Relaxed surfaces of WPt (P4/mmm)

Miller indices refer to the conventional cell with roughly a = 2.8 Å, c = 4.0 Å. A slab's termination, or an adsorbate's site, needn't be the most stable one. Unless it was free, the lattice is the bulk crystal's, which may come from another functional.

A (101) slab (7 Pt and 7 W atoms), relaxed in r2SCAN:
14
Lattice="2.7179 0 0 0 4.9517 0 0 0 28.3714" pbc="T T F"
W 0 0.106 7.444
Pt 1.359 2.674 7.387
W 0 3.491 9.573
Pt 1.359 0.99 9.666
W 0 1.97 11.92
Pt 1.359 4.429 11.92
W 0 0.476 14.186
Pt 1.359 2.952 14.186
Pt 1.359 1.476 16.452
W 0 3.934 16.451
Pt 1.359 4.915 18.706
W 0 2.413 18.798
W 0 0.846 20.928
Pt 1.359 3.231 20.984

A (100) slab (12 Pt and 12 W atoms), relaxed in r2SCAN:
24
Lattice="2.7179 0 0 0 8.2783 0 0 0 31.0475" pbc="T T F"
W 0 0 7.499
Pt 1.359 1.967 8.72
Pt 1.359 6.311 8.72
W 0 0 10.021
W 0 4.139 9.959
Pt 1.359 2.039 11.499
Pt 1.359 6.239 11.499
W 0 4.139 12.655
W 0 0 12.854
Pt 1.359 2.11 14.182
Pt 1.359 6.169 14.182
W 0 0 15.507
W 0 4.139 15.54
Pt 1.359 2.03 16.866
Pt 1.359 6.249 16.866
W 0 4.139 18.194
W 0 0 18.392
Pt 1.359 2.1 19.548
Pt 1.359 6.178 19.548
W 0 4.139 21.026
W 0 0 21.088
Pt 1.359 2.172 22.328
Pt 1.359 6.106 22.328
W 0 4.139 23.548

A (001) slab (8 Pt and 8 W atoms), relaxed in r2SCAN:
16
Lattice="2.7179 0 0 0 5.4358 0 0 0 31.2966" pbc="T T F"
Pt 1.359 4.077 7.673
W 0 0.093 9.433
W 0 2.625 9.433
Pt 1.359 4.077 11.438
Pt 1.359 1.359 11.585
W 0 2.747 13.577
W 0 5.406 13.577
Pt 1.359 1.359 15.607
Pt 1.359 4.077 15.689
W 0 0.03 17.719
W 0 2.688 17.719
Pt 1.359 4.077 19.711
Pt 1.359 1.359 19.859
W 0 2.811 21.863
W 0 5.343 21.863
Pt 1.359 1.359 23.623

A (201) slab (24 Pt and 24 W atoms), relaxed in r2SCAN:
48
Lattice="2.7179 0 0 0 17.4261 0 0 0 30.2338" pbc="T T F"
Pt 1.359 1.584 7.429
W 0 7.771 8.104
W 0 16.71 8.123
Pt 1.359 5.542 8.669
Pt 1.359 14.389 8.666
W 0 3.108 9.23
W 0 11.946 9.368
Pt 1.359 9.556 9.658
Pt 1.359 0.657 10.091
W 0 7.06 10.51
W 0 15.751 10.55
Pt 1.359 4.653 11.288
Pt 1.359 13.361 11.292
W 0 2.305 11.796
W 0 10.962 11.776
Pt 1.359 8.576 12.479
Pt 1.359 17.26 12.61
W 0 6.157 13.197
W 0 14.87 13.248
Pt 1.359 3.743 13.831
Pt 1.359 12.46 13.829
W 0 1.376 14.513
W 0 10.093 14.463
Pt 1.359 7.718 15.075
Pt 1.359 16.419 15.159
W 0 5.335 15.721
W 0 14.044 15.77
Pt 1.359 2.968 16.403
Pt 1.359 11.677 16.405
W 0 0.554 17.036
W 0 9.268 16.986
Pt 1.359 6.877 17.624
Pt 1.359 15.561 17.755
W 0 4.406 18.438
W 0 13.175 18.458
Pt 1.359 2.058 18.946
Pt 1.359 10.776 18.942
W 0 8.386 19.684
W 0 17.077 19.724
Pt 1.359 6.054 20.143
Pt 1.359 14.581 20.576
W 0 12.191 20.866
W 0 3.602 21.004
Pt 1.359 1.169 21.565
Pt 1.359 9.748 21.568
W 0 7.427 22.111
W 0 16.366 22.129
Pt 1.359 5.127 22.805

A (101) slab (4 Pt and 4 W atoms), relaxed in RPBE:
8
Lattice="2.7526 0 0 0 4.995 0 0 0 21.6308" pbc="T T F"
Pt 1.376 1.207 7.369
W 0 3.607 7.45
W 0 2.043 9.571
Pt 1.376 4.512 9.693
Pt 1.376 2.889 11.938
W 0 0.363 12.06
W 0 3.793 14.181
Pt 1.376 1.199 14.262

A (101) slab with N added as an adsorbate (1 N, 8 Pt and 8 W atoms), relaxed in RPBE with the first 8 atoms held:
17
Lattice="-5.5051 0 0 -2.7526 -4.995 0 0 0 21.6308" pbc="T T F"
Pt -6.881 -3.788 6.119
Pt -4.129 -3.788 6.119
W -5.505 -1.388 6.2
W -2.753 -1.388 6.2
W -5.505 -2.952 8.321
W -2.753 -2.952 8.321
Pt -4.129 -0.483 8.443
Pt -1.376 -0.483 8.443
Pt -4.129 -2.08 10.706
Pt -1.376 -2.08 10.661
W -5.506 -4.589 10.786
W -2.753 -4.589 10.786
Pt -4.129 -3.737 12.945
W -5.464 -1.204 12.973
W -2.795 -1.204 12.974
Pt -6.882 -3.877 13.071
N -1.376 -1.909 14.084

A (101) slab with N added as an adsorbate (1 N, 8 Pt and 8 W atoms), relaxed in RPBE with the first 8 atoms held:
17
Lattice="-5.5051 0 0 -2.7526 -4.995 0 0 0 21.6308" pbc="T T F"
Pt -6.881 -3.788 6.119
Pt -4.129 -3.788 6.119
W -5.505 -1.388 6.2
W -2.753 -1.388 6.2
W -5.505 -2.952 8.321
W -2.753 -2.952 8.321
Pt -4.129 -0.483 8.443
Pt -1.376 -0.483 8.443
Pt -4.129 -2.052 10.685
Pt -1.377 -2.145 10.665
W -5.5 -4.581 10.778
W -2.757 -4.581 10.778
Pt -4.128 -3.699 12.93
Pt -6.881 -3.542 13.025
W -5.511 -1.104 12.999
W -2.744 -1.104 12.997
N -4.126 -0.479 14.198
